Relaxed structures from a DFT study of the reaction O-H* + O-Hf(C5H5)(NMe2)2* → (O)2Hf(C5H5)(NMe2)* + HNMe2 (later ligand exchange; following O-H* + HfCp(NMe2)3 → O-Hf(C5H5)(NMe2)2* + HNMe2; the grafted Hf is bonded to two O and one OH of the surface) on hydroxylated monoclinic ZrO2(001), with 7.5 bridging OH per nm²

They can include metastable forms and reference structures, such as a clean host or a free molecule. Learned potentials proposed many of the starting structures, and made any amorphous part.

A slab (C9H32HfN2O72Zr32), relaxed in r2SCAN+rVV10 with the first 36 atoms held:
148
Lattice="10.2553 0 0 0 10.4642 0 0 0 27.5" pbc="T T F"
H 3.344 1.965 6.001
H 8.471 1.965 6.001
H 3.344 7.197 6
H 8.47 7.197 6.002
O 3.894 1.322 6.456
O 9.021 1.323 6.457
O 3.893 6.554 6.456
O 9.021 6.554 6.457
H 0.603 0.282 6.557
H 5.73 0.278 6.562
H 0.602 5.511 6.561
H 5.73 5.51 6.561
O 4.349 3.903 6.783
O 9.478 3.904 6.783
O 4.349 9.136 6.783
O 9.477 9.136 6.783
O 1.222 0.825 7.076
O 6.349 0.824 7.077
O 1.222 6.057 7.077
O 6.349 6.056 7.077
Zr 3.026 5.014 7.702
Zr 8.153 5.014 7.702
Zr 3.026 10.246 7.702
Zr 8.154 10.246 7.702
Zr 5.121 2.435 7.93
Zr 10.249 2.435 7.93
Zr 5.122 7.667 7.93
Zr 10.249 7.667 7.93
O 1.74 3.493 8.247
O 6.868 3.492 8.246
O 1.74 8.725 8.247
O 6.868 8.724 8.246
O 3.649 1.244 9.036
O 8.777 1.244 9.037
O 3.649 6.476 9.036
O 8.777 6.476 9.037
O 4.07 3.925 9.335
O 9.197 3.925 9.334
O 4.065 9.157 9.346
O 9.2 9.156 9.336
O 0.864 1.64 9.845
O 5.984 1.639 9.849
O 0.857 6.878 9.844
O 5.989 6.872 9.843
Zr 2.5 2.802 10.241
Zr 7.624 2.798 10.234
Zr 2.49 8.038 10.247
Zr 7.626 8.032 10.237
Zr 4.753 0.222 10.68
Zr 9.901 0.218 10.676
Zr 4.759 5.457 10.672
Zr 9.882 5.457 10.671
O 1.32 4.296 10.975
O 6.438 4.286 10.985
O 1.323 9.518 11.009
O 6.436 9.513 10.986
O 3.182 1.334 11.648
O 8.323 1.335 11.619
O 3.183 6.57 11.63
O 8.31 6.569 11.628
O 3.663 3.867 11.913
O 8.78 3.882 11.908
O 3.658 9.112 11.949
O 8.79 9.108 11.914
O 0.412 0.926 12.566
O 5.525 0.918 12.567
O 0.404 6.167 12.555
O 5.515 6.153 12.572
Zr 2.106 5.015 12.849
Zr 7.207 4.986 12.868
Zr 2.114 10.237 12.918
Zr 7.213 10.212 12.865
Zr 4.344 2.406 13.322
Zr 9.462 2.414 13.284
Zr 4.339 7.657 13.339
Zr 9.475 7.655 13.308
O 0.873 3.572 13.643
O 6.006 3.528 13.671
O 0.891 8.787 13.687
O 6.002 8.77 13.681
O 7.885 1.283 14.191
O 2.752 6.535 14.235
O 7.883 6.519 14.214
O 2.771 1.317 14.285
O 3.22 4.002 14.473
O 8.34 3.973 14.495
O 8.332 9.193 14.482
O 3.238 9.254 14.572
O 10.209 1.768 15.256
O 5.056 6.974 15.338
O 10.184 7.016 15.319
O 5.084 1.746 15.362
Zr 1.686 2.84 15.517
Zr 6.86 2.779 15.598
Zr 1.719 8.016 15.603
Zr 6.83 7.999 15.597
Zr 8.952 0.209 15.806
Zr 8.904 5.468 15.844
Zr 3.777 5.415 15.884
Zr 3.823 0.26 16.032
O 5.64 4.419 16.357
O 0.474 4.469 16.369
O 5.616 9.594 16.415
O 0.5 9.676 16.406
O 7.736 1.386 16.747
O 2.3 1.349 16.839
H 1.119 5.094 16.765
O 2.408 6.515 16.788
O 7.597 6.581 16.798
H 1.11 10.298 16.847
H 6.224 4.962 16.914
O 2.907 3.803 17.028
H 6.2 10.052 17.041
O 8.046 3.94 17.097
O 2.888 9.088 17.11
O 8.055 9.162 17.071
H 8.582 8.509 17.538
H 8.565 3.281 17.566
H 3.422 8.438 17.573
H 10.054 1.99 17.985
H 5.981 2.292 18.325
H 4.024 5.63 18.408
H 6.496 0.612 18.537
N 4.379 0.915 18.553
Hf 2.906 2.54 18.593
C 5.75 1.357 18.834
C 0.384 2.094 18.888
H 5.668 5.289 19.039
H 4.862 9.385 19.108
H 0.374 4.295 19.234
H 0.994 0 19.303
C 4.589 5.223 19.252
H 3.156 9.818 19.321
C 4.172 10.193 19.395
C 0.693 3.31 19.54
C 1.021 1.044 19.578
N 4.155 3.885 19.566
H 5.898 1.523 19.908
H 4.39 5.911 20.09
H 4.386 10.425 20.449
C 1.716 1.607 20.675
C 1.506 3.004 20.656
C 4.632 3.537 20.89
H 5.729 3.578 20.953
H 4.334 2.522 21.171
H 2.299 1.061 21.402
H 1.911 3.718 21.355
H 4.239 4.223 21.659

A slab (C9H32HfN2O72Zr32), relaxed in r2SCAN+rVV10 with the first 36 atoms held:
148
Lattice="10.2553 0 0 0 10.4642 0 0 0 27.5" pbc="T T F"
H 3.344 1.965 6.001
H 8.471 1.965 6.001
H 3.344 7.197 6
H 8.47 7.197 6.002
O 3.894 1.322 6.456
O 9.021 1.323 6.457
O 3.893 6.554 6.456
O 9.021 6.554 6.457
H 0.603 0.282 6.557
H 5.73 0.278 6.562
H 0.602 5.511 6.561
H 5.73 5.51 6.561
O 4.349 3.903 6.783
O 9.478 3.904 6.783
O 4.349 9.136 6.783
O 9.477 9.136 6.783
O 1.222 0.825 7.076
O 6.349 0.824 7.077
O 1.222 6.057 7.077
O 6.349 6.056 7.077
Zr 3.026 5.014 7.702
Zr 8.153 5.014 7.702
Zr 3.026 10.246 7.702
Zr 8.154 10.246 7.702
Zr 5.121 2.435 7.93
Zr 10.249 2.435 7.93
Zr 5.122 7.667 7.93
Zr 10.249 7.667 7.93
O 1.74 3.493 8.247
O 6.868 3.492 8.246
O 1.74 8.725 8.247
O 6.868 8.724 8.246
O 3.649 1.244 9.036
O 8.777 1.244 9.037
O 3.649 6.476 9.036
O 8.777 6.476 9.037
O 4.066 3.925 9.346
O 9.197 3.923 9.341
O 4.067 9.157 9.338
O 9.199 9.156 9.337
O 0.865 1.631 9.836
O 5.987 1.646 9.846
O 0.869 6.857 9.833
O 5.984 6.877 9.853
Zr 2.495 2.797 10.242
Zr 7.622 2.804 10.244
Zr 2.493 8.032 10.238
Zr 7.626 8.033 10.24
Zr 4.76 0.226 10.672
Zr 9.885 0.225 10.674
Zr 4.762 5.454 10.682
Zr 9.887 5.455 10.674
O 1.299 4.259 11.021
O 6.447 4.292 10.993
O 1.303 9.505 11
O 6.444 9.521 10.984
O 3.19 1.341 11.621
O 8.316 1.339 11.627
O 3.188 6.574 11.633
O 8.32 6.566 11.623
O 3.653 3.882 11.941
O 8.789 3.882 11.932
O 3.659 9.119 11.918
O 8.788 9.112 11.919
O 0.425 6.18 12.54
O 5.524 0.916 12.569
O 0.413 0.951 12.558
O 5.519 6.143 12.585
Zr 2.089 4.993 12.885
Zr 7.225 4.994 12.894
Zr 2.093 10.23 12.881
Zr 7.219 10.219 12.872
Zr 4.339 2.411 13.32
Zr 9.474 2.425 13.314
Zr 9.477 7.644 13.305
Zr 4.345 7.671 13.298
O 6.023 3.528 13.671
O 0.871 8.803 13.711
O 6.023 8.758 13.66
O 0.845 3.61 13.75
O 2.774 1.278 14.205
O 7.902 1.291 14.214
O 2.768 6.532 14.239
O 7.92 6.528 14.211
O 3.205 3.973 14.54
O 8.357 3.981 14.527
O 3.21 9.201 14.505
O 8.345 9.207 14.503
O 5.078 1.756 15.331
O 10.187 1.761 15.323
O 5.062 7.015 15.315
O 10.233 6.968 15.281
Zr 6.858 2.762 15.6
Zr 1.708 8.017 15.601
Zr 6.87 7.965 15.595
Zr 1.61 2.885 15.691
Zr 8.939 0.205 15.847
Zr 3.772 0.251 15.849
Zr 3.856 5.458 15.81
Zr 9.019 5.389 15.918
O 5.655 4.428 16.329
O 5.602 9.635 16.395
O 0.542 9.681 16.401
O 0.519 4.424 16.582
H 6.283 5.064 16.744
O 7.52 6.435 16.732
O 7.585 1.27 16.78
O 2.449 1.382 16.77
O 2.445 6.484 16.833
H 6.243 10.26 16.787
H 1.146 10.281 16.879
O 8.116 9.051 17
O 8.058 3.824 17.095
O 2.991 3.985 17.149
O 2.949 9.116 17.081
H 8.611 3.156 17.514
H 3.574 8.519 17.503
H 3.525 3.352 17.64
H 9.627 7.461 17.564
H 8.139 8.829 17.934
H 4.584 6.443 17.972
Hf 1.597 5.187 18.459
C 10 7.018 18.474
H 10.205 1.769 18.794
H 8.585 5.34 18.868
H 5.494 5.283 18.963
C 4.672 6.017 18.982
H 1.442 8.369 18.966
H 2.384 1.461 19.172
C 9.451 5.909 19.169
C 0.81 7.537 19.241
N 1.328 3.296 19.321
H 9.477 3.301 19.325
C 0.062 2.626 19.49
N 3.427 5.479 19.459
H 3.369 2.871 19.618
H 5.024 6.861 19.604
C 2.389 2.402 19.74
C 10.191 5.749 20.362
C 0.915 6.761 20.41
H 10.203 2.205 20.503
H 2.291 2.144 20.807
C 3.563 5.196 20.873
H 4.403 4.51 21.068
H 10.033 4.985 21.107
H 1.639 6.904 21.195
H 2.663 4.724 21.269
H 3.762 6.109 21.462

A slab (C9H32HfN2O72Zr32), relaxed in r2SCAN+rVV10 with the first 36 atoms held:
148
Lattice="10.2553 0 0 0 10.4642 0 0 0 27.5" pbc="T T F"
H 3.344 1.965 6.001
H 8.471 1.965 6.001
H 3.344 7.197 6
H 8.47 7.197 6.002
O 3.894 1.322 6.456
O 9.021 1.323 6.457
O 3.894 6.554 6.456
O 9.021 6.554 6.456
H 0.603 0.282 6.557
H 5.73 0.278 6.562
H 0.602 5.511 6.561
H 5.73 5.51 6.561
O 4.349 3.903 6.783
O 9.478 3.904 6.783
O 4.349 9.136 6.783
O 9.477 9.136 6.783
O 1.222 0.825 7.076
O 6.349 0.824 7.078
O 1.222 6.057 7.077
O 6.349 6.056 7.077
Zr 3.026 5.014 7.702
Zr 8.153 5.014 7.702
Zr 3.026 10.246 7.702
Zr 8.154 10.246 7.702
Zr 5.121 2.435 7.93
Zr 10.249 2.435 7.93
Zr 5.122 7.667 7.93
Zr 10.249 7.667 7.93
O 1.74 3.493 8.247
O 6.868 3.492 8.246
O 1.74 8.725 8.247
O 6.868 8.724 8.246
O 3.649 1.244 9.036
O 8.777 1.244 9.037
O 3.649 6.476 9.036
O 8.777 6.476 9.036
O 4.072 3.926 9.341
O 9.193 3.924 9.347
O 4.07 9.157 9.333
O 9.196 9.155 9.337
O 0.863 1.637 9.839
O 5.986 1.645 9.845
O 0.861 6.866 9.843
O 5.987 6.875 9.855
Zr 2.498 2.798 10.237
Zr 7.615 2.809 10.249
Zr 2.497 8.028 10.233
Zr 7.627 8.032 10.241
Zr 4.758 0.223 10.669
Zr 9.883 0.227 10.671
Zr 4.773 5.449 10.687
Zr 9.883 5.456 10.678
O 1.309 4.278 10.993
O 6.452 4.293 11.011
O 1.306 9.51 10.986
O 6.443 9.518 10.986
O 3.189 1.335 11.618
O 8.312 1.343 11.626
O 3.194 6.571 11.627
O 8.313 6.566 11.638
O 3.66 3.875 11.923
O 8.788 3.893 11.949
O 3.657 9.115 11.906
O 8.784 9.103 11.921
O 0.395 0.928 12.555
O 5.531 0.92 12.56
O 5.522 6.141 12.603
O 0.405 6.155 12.563
Zr 2.087 4.987 12.865
Zr 7.248 5.007 12.936
Zr 2.076 10.218 12.865
Zr 7.223 10.22 12.868
Zr 4.348 2.41 13.304
Zr 9.468 2.433 13.314
Zr 9.452 7.631 13.32
Zr 4.342 7.671 13.289
O 0.888 3.548 13.684
O 6.034 3.536 13.679
O 0.873 8.757 13.685
O 6.009 8.78 13.674
O 2.774 1.275 14.19
O 7.89 1.299 14.212
O 2.758 6.53 14.214
O 7.891 6.551 14.245
O 3.219 3.969 14.507
O 3.197 9.196 14.477
O 8.355 9.211 14.505
O 8.391 3.995 14.597
O 10.208 1.726 15.268
O 5.062 1.764 15.313
O 5.015 7.044 15.341
O 10.194 6.983 15.348
Zr 1.658 2.787 15.607
Zr 6.848 2.78 15.587
Zr 1.695 7.99 15.577
Zr 6.85 7.98 15.6
Zr 3.791 0.211 15.821
Zr 8.923 0.225 15.832
Zr 3.823 5.454 15.785
Zr 9.038 5.436 16.109
O 0.551 9.677 16.339
O 5.611 4.465 16.365
O 5.595 9.664 16.429
O 0.592 4.295 16.499
H 6.271 5.166 16.622
H 6.243 10.365 16.675
O 7.496 1.232 16.75
O 2.486 1.318 16.769
O 2.344 6.388 16.79
O 7.405 6.456 16.768
H 1.158 10.284 16.805
O 8.089 9.095 16.998
O 8.006 3.81 17.071
O 3.068 3.896 17.119
O 2.955 9.046 17.052
H 3.63 8.459 17.407
H 3.614 3.194 17.487
H 9.567 2.694 17.83
H 10.229 7.879 17.9
H 7.731 9.28 17.87
H 7.667 3.864 17.967
H 0.218 1.194 18.158
Hf 1.526 4.88 18.337
N 9.777 5.856 18.406
C 10.158 2.172 18.574
H 8.656 7.606 18.627
H 4.429 6.3 18.657
C 9.702 7.298 18.655
N 1.054 2.937 19.011
H 7.856 5.54 19.243
H 2.061 1.119 19.311
C 3.622 6.037 19.329
H 2.307 7.83 19.275
H 9.497 1.924 19.423
H 8.989 4.162 19.435
C 8.903 5.247 19.42
H 10.105 7.567 19.638
C 2.523 6.851 19.675
C 1.825 2.042 19.86
H 4.203 3.993 19.968
C 3.505 4.815 20.025
H 2.765 2.472 20.189
H 9.163 5.6 20.426
C 1.734 6.129 20.597
H 1.256 1.748 20.757
C 2.338 4.878 20.817
H 0.831 6.478 21.072
H 1.956 4.103 21.461

A slab (C9H32HfN2O72Zr32), relaxed in r2SCAN+rVV10 with the first 36 atoms held:
148
Lattice="10.2553 0 0 0 10.4642 0 0 0 27.5" pbc="T T F"
H 3.344 1.965 6.001
H 8.471 1.965 6.001
H 3.344 7.197 6
H 8.47 7.197 6.002
O 3.894 1.322 6.456
O 9.021 1.323 6.457
O 3.893 6.554 6.456
O 9.021 6.554 6.457
H 0.603 0.282 6.557
H 5.73 0.278 6.562
H 0.602 5.511 6.561
H 5.73 5.51 6.561
O 4.349 3.903 6.783
O 9.478 3.904 6.783
O 4.349 9.136 6.783
O 9.477 9.136 6.783
O 1.222 0.825 7.076
O 6.349 0.824 7.077
O 1.222 6.057 7.077
O 6.349 6.056 7.077
Zr 3.026 5.014 7.702
Zr 8.153 5.014 7.702
Zr 3.026 10.246 7.702
Zr 8.154 10.246 7.702
Zr 5.121 2.435 7.93
Zr 10.249 2.435 7.93
Zr 5.122 7.667 7.93
Zr 10.249 7.667 7.93
O 1.74 3.493 8.247
O 6.868 3.492 8.246
O 1.74 8.725 8.247
O 6.868 8.724 8.246
O 3.649 1.244 9.036
O 8.777 1.244 9.037
O 3.649 6.476 9.036
O 8.777 6.476 9.037
O 4.072 3.926 9.341
O 9.194 3.925 9.348
O 4.069 9.157 9.334
O 9.197 9.155 9.335
O 0.865 1.635 9.837
O 5.986 1.646 9.845
O 0.862 6.864 9.843
O 5.986 6.876 9.854
Zr 2.498 2.798 10.237
Zr 7.616 2.809 10.25
Zr 2.497 8.027 10.233
Zr 7.627 8.033 10.24
Zr 4.757 0.224 10.669
Zr 9.884 0.226 10.669
Zr 4.773 5.449 10.687
Zr 9.882 5.457 10.68
O 1.306 4.276 10.999
O 6.453 4.294 11.009
O 1.304 9.505 10.99
O 6.443 9.519 10.985
O 3.188 1.336 11.616
O 8.313 1.341 11.625
O 3.193 6.57 11.629
O 8.313 6.567 11.637
O 3.658 3.877 11.923
O 3.656 9.114 11.907
O 8.786 9.102 11.917
O 8.789 3.89 11.952
O 0.4 0.931 12.549
O 5.529 0.923 12.561
O 5.524 6.142 12.599
O 0.404 6.16 12.569
Zr 2.084 4.986 12.867
Zr 7.25 5.009 12.935
Zr 2.077 10.218 12.866
Zr 7.222 10.223 12.866
Zr 4.35 2.416 13.303
Zr 9.468 2.426 13.316
Zr 9.45 7.639 13.321
Zr 4.344 7.669 13.289
O 0.885 3.547 13.692
O 6.035 3.543 13.679
O 0.867 8.769 13.702
O 6.002 8.781 13.669
O 2.78 1.274 14.188
O 7.888 1.306 14.211
O 2.756 6.532 14.219
O 7.896 6.55 14.243
O 3.218 3.971 14.504
O 3.199 9.196 14.481
O 8.339 9.224 14.486
O 8.398 3.995 14.6
O 10.22 1.698 15.267
O 5.058 1.78 15.314
O 5.023 7.033 15.342
O 10.193 6.994 15.366
Zr 1.662 2.772 15.606
Zr 6.85 2.783 15.589
Zr 1.702 7.99 15.583
Zr 6.854 7.988 15.6
Zr 3.807 0.21 15.817
Zr 3.822 5.454 15.786
Zr 8.907 0.223 15.85
Zr 9.054 5.425 16.103
O 5.614 4.473 16.378
O 0.518 9.639 16.397
O 5.611 9.652 16.409
O 0.599 4.284 16.509
H 6.274 5.164 16.64
O 7.498 1.252 16.746
O 2.493 1.303 16.763
O 2.348 6.386 16.798
O 7.468 6.493 16.781
H 1.137 10.249 16.843
H 6.246 10.28 16.816
O 8.064 9.115 17.032
O 8.005 3.825 17.076
O 3.077 3.881 17.11
O 2.96 9.047 17.053
H 3.64 8.462 17.402
H 3.637 3.187 17.473
H 8.656 8.499 17.47
H 9.568 2.692 17.839
H 7.665 3.874 17.971
H 0.043 7.868 18.019
H 0.209 1.183 18.146
Hf 1.549 4.85 18.345
N 9.807 5.842 18.445
C 10.161 2.159 18.574
H 4.461 6.263 18.644
C 9.751 7.269 18.752
H 8.702 7.586 18.803
N 1.069 2.91 19.007
H 2.052 1.076 19.286
H 7.887 5.52 19.283
C 3.662 5.989 19.321
H 2.357 7.789 19.314
H 9.506 1.907 19.425
H 9.006 4.127 19.425
C 8.931 5.211 19.445
C 2.572 6.801 19.696
H 10.174 7.509 19.734
C 1.838 2 19.842
H 4.247 3.935 19.925
C 3.552 4.758 20.003
H 2.791 2.414 20.156
H 9.2 5.528 20.462
C 1.795 6.07 20.621
H 1.279 1.713 20.747
C 2.399 4.814 20.815
H 0.902 6.413 21.119
H 2.026 4.034 21.456

A slab (C7H25HfNO72Zr32), relaxed in r2SCAN+rVV10 with the first 36 atoms held:
138
Lattice="10.2553 0 0 0 10.4642 0 0 0 27.5" pbc="T T F"
H 3.344 1.965 6.001
H 8.471 1.965 6.001
H 3.344 7.197 6
H 8.47 7.197 6.002
O 3.894 1.322 6.456
O 9.021 1.323 6.457
O 3.893 6.554 6.456
O 9.021 6.554 6.457
H 0.603 0.282 6.557
H 5.73 0.278 6.562
H 0.602 5.511 6.561
H 5.73 5.51 6.561
O 4.349 3.903 6.783
O 9.478 3.904 6.783
O 4.349 9.136 6.783
O 9.477 9.136 6.783
O 1.222 0.825 7.076
O 6.349 0.824 7.077
O 1.222 6.057 7.077
O 6.349 6.056 7.077
Zr 3.026 5.014 7.702
Zr 8.153 5.014 7.702
Zr 3.026 10.246 7.702
Zr 8.154 10.246 7.702
Zr 5.121 2.435 7.93
Zr 10.249 2.435 7.93
Zr 5.122 7.667 7.93
Zr 10.249 7.667 7.93
O 1.74 3.493 8.247
O 6.868 3.492 8.246
O 1.74 8.725 8.247
O 6.868 8.724 8.246
O 3.649 1.244 9.036
O 8.777 1.244 9.037
O 3.649 6.476 9.036
O 8.777 6.476 9.037
O 4.073 3.928 9.332
O 9.194 3.925 9.345
O 4.066 9.154 9.335
O 9.199 9.156 9.334
O 0.868 1.629 9.831
O 0.864 6.859 9.839
O 5.981 1.651 9.852
O 5.983 6.881 9.86
Zr 2.5 2.799 10.23
Zr 2.494 8.027 10.237
Zr 7.63 8.032 10.239
Zr 7.618 2.809 10.251
Zr 4.76 0.216 10.666
Zr 9.883 0.231 10.67
Zr 4.774 5.447 10.686
Zr 9.877 5.457 10.68
O 1.294 4.267 11.003
O 6.461 4.306 10.997
O 1.298 9.5 11.001
O 6.451 9.522 10.972
O 3.187 1.329 11.614
O 8.312 1.337 11.626
O 3.188 6.568 11.641
O 8.307 6.565 11.645
O 3.656 3.867 11.884
O 8.793 3.891 11.947
O 3.65 9.108 11.912
O 8.793 9.096 11.914
O 0.411 0.956 12.542
O 5.522 0.895 12.558
O 5.506 6.124 12.619
O 0.412 6.184 12.554
Zr 2.087 4.995 12.85
Zr 7.249 5.002 12.932
Zr 2.082 10.236 12.861
Zr 7.225 10.221 12.858
Zr 4.359 2.413 13.278
Zr 9.474 2.436 13.335
Zr 9.448 7.635 13.327
Zr 4.332 7.66 13.312
O 6.054 3.502 13.633
O 0.868 3.602 13.731
O 0.849 8.801 13.728
O 5.999 8.763 13.651
O 2.776 1.3 14.193
O 7.883 1.299 14.205
O 2.721 6.526 14.268
O 7.906 6.547 14.261
O 3.262 3.977 14.414
O 3.192 9.227 14.481
O 8.326 9.214 14.472
O 8.37 4.002 14.579
O 10.216 1.703 15.262
O 5.058 1.785 15.313
O 4.989 7.067 15.347
O 10.237 6.954 15.38
Zr 1.707 2.795 15.599
Zr 6.85 2.782 15.584
Zr 6.816 7.997 15.587
Zr 1.693 8.055 15.575
Zr 3.788 0.246 15.837
Zr 8.925 0.21 15.821
Zr 3.832 5.381 15.772
Zr 8.985 5.445 16.111
O 5.661 4.516 16.252
O 0.52 9.681 16.415
O 5.61 9.68 16.396
O 0.424 4.159 16.628
H 6.286 5.202 16.614
O 2.39 1.265 16.761
O 7.6 1.296 16.766
O 7.409 6.484 16.782
H 1.147 10.341 16.79
H 6.247 10.272 16.84
O 2.908 3.953 16.922
O 2.417 6.509 16.923
O 2.97 9.077 17.044
O 8.052 9.099 17.004
O 7.945 3.827 17.138
H 3.621 8.453 17.379
H 8.487 3.125 17.509
H 8.545 8.5 17.568
Hf 1.608 5.06 18.046
H 0.046 8.033 18.034
N 9.851 5.977 18.339
C 9.846 7.37 18.773
H 8.817 7.699 18.987
H 4.64 4.911 19.058
H 9.174 4.163 19.236
H 7.973 5.452 19.18
C 9.038 5.241 19.324
H 3.147 2.733 19.44
C 3.677 4.891 19.551
H 0.139 7.519 19.713
C 2.894 3.732 19.763
H 3.293 7.032 20.033
C 2.967 6.001 20.056
H 9.309 5.526 20.348
C 1.692 4.128 20.39
C 1.739 5.535 20.568
H 0.888 3.475 20.699
H 0.986 6.136 21.05

A slab (C7H25HfNO72Zr32), relaxed in r2SCAN+rVV10 with the first 36 atoms held:
138
Lattice="10.2553 0 0 0 10.4642 0 0 0 27.5" pbc="T T F"
H 3.344 1.965 6.001
H 8.471 1.965 6.001
H 3.344 7.197 6
H 8.47 7.197 6.002
O 3.894 1.322 6.456
O 9.021 1.323 6.457
O 3.894 6.554 6.456
O 9.021 6.554 6.456
H 0.603 0.282 6.557
H 5.73 0.278 6.562
H 0.602 5.511 6.561
H 5.73 5.51 6.561
O 4.349 3.903 6.783
O 9.478 3.904 6.783
O 4.349 9.136 6.783
O 9.477 9.136 6.783
O 1.222 0.825 7.076
O 6.349 0.824 7.078
O 1.222 6.057 7.077
O 6.349 6.056 7.077
Zr 3.026 5.014 7.702
Zr 8.153 5.014 7.702
Zr 3.026 10.246 7.702
Zr 8.154 10.246 7.702
Zr 5.121 2.435 7.93
Zr 10.249 2.435 7.93
Zr 5.122 7.667 7.93
Zr 10.249 7.667 7.93
O 1.74 3.493 8.247
O 6.868 3.492 8.246
O 1.74 8.725 8.247
O 6.868 8.724 8.246
O 3.649 1.244 9.036
O 8.777 1.244 9.037
O 3.649 6.476 9.036
O 8.777 6.476 9.036
O 4.073 3.928 9.332
O 9.194 3.925 9.345
O 4.066 9.154 9.335
O 9.199 9.156 9.334
O 0.868 1.628 9.831
O 0.864 6.859 9.84
O 5.981 1.652 9.853
O 5.983 6.882 9.86
Zr 2.5 2.799 10.229
Zr 2.494 8.027 10.237
Zr 7.631 8.031 10.239
Zr 7.618 2.809 10.251
Zr 4.76 0.216 10.666
Zr 9.883 0.23 10.671
Zr 4.774 5.447 10.686
Zr 9.877 5.457 10.681
O 1.294 4.266 11.003
O 6.461 4.306 10.997
O 1.298 9.499 11.002
O 6.451 9.521 10.973
O 3.187 1.329 11.614
O 8.312 1.337 11.626
O 3.187 6.567 11.64
O 8.307 6.565 11.644
O 3.655 3.867 11.883
O 8.793 3.89 11.947
O 3.65 9.108 11.912
O 8.792 9.096 11.915
O 0.41 0.955 12.543
O 5.521 0.894 12.559
O 5.505 6.122 12.62
O 0.411 6.183 12.555
Zr 2.087 4.995 12.85
Zr 7.248 5.002 12.932
Zr 2.082 10.236 12.861
Zr 7.224 10.22 12.858
Zr 4.358 2.413 13.278
Zr 9.473 2.435 13.335
Zr 9.447 7.634 13.327
Zr 4.332 7.66 13.312
O 6.054 3.501 13.632
O 0.868 3.602 13.731
O 0.848 8.802 13.729
O 5.999 8.763 13.651
O 2.776 1.3 14.192
O 7.884 1.298 14.205
O 2.721 6.526 14.266
O 7.906 6.547 14.26
O 3.262 3.977 14.413
O 3.191 9.227 14.481
O 8.325 9.213 14.472
O 8.37 4.002 14.579
O 10.216 1.703 15.263
O 5.057 1.786 15.313
O 4.988 7.068 15.348
O 10.235 6.955 15.381
Zr 1.706 2.795 15.599
Zr 6.85 2.782 15.584
Zr 6.816 7.997 15.587
Zr 1.693 8.055 15.575
Zr 3.788 0.246 15.837
Zr 8.924 0.21 15.821
Zr 3.832 5.381 15.772
Zr 8.986 5.443 16.11
O 5.661 4.517 16.251
O 0.518 9.678 16.418
O 5.61 9.68 16.395
O 0.425 4.159 16.628
H 6.286 5.201 16.613
O 2.39 1.266 16.76
O 7.598 1.295 16.766
O 7.41 6.484 16.782
H 1.146 10.338 16.792
H 6.247 10.272 16.839
O 2.908 3.954 16.923
O 2.417 6.51 16.921
O 2.97 9.078 17.044
O 8.051 9.099 17.005
O 7.942 3.826 17.136
H 3.621 8.454 17.378
H 8.48 3.123 17.514
H 8.549 8.499 17.563
Hf 1.609 5.064 18.046
H 0.039 8.03 18.048
N 9.85 5.972 18.342
C 9.833 7.363 18.78
H 8.801 7.687 18.985
H 4.653 4.955 19.057
H 9.191 4.149 19.233
H 7.976 5.425 19.18
C 9.043 5.226 19.324
H 3.191 2.756 19.436
C 3.689 4.921 19.547
H 0.117 7.512 19.726
C 2.923 3.751 19.759
H 3.271 7.056 20.028
C 2.962 6.021 20.052
H 9.311 5.51 20.349
C 1.715 4.128 20.386
C 1.741 5.536 20.565
H 0.922 3.463 20.696
H 0.98 6.126 21.047
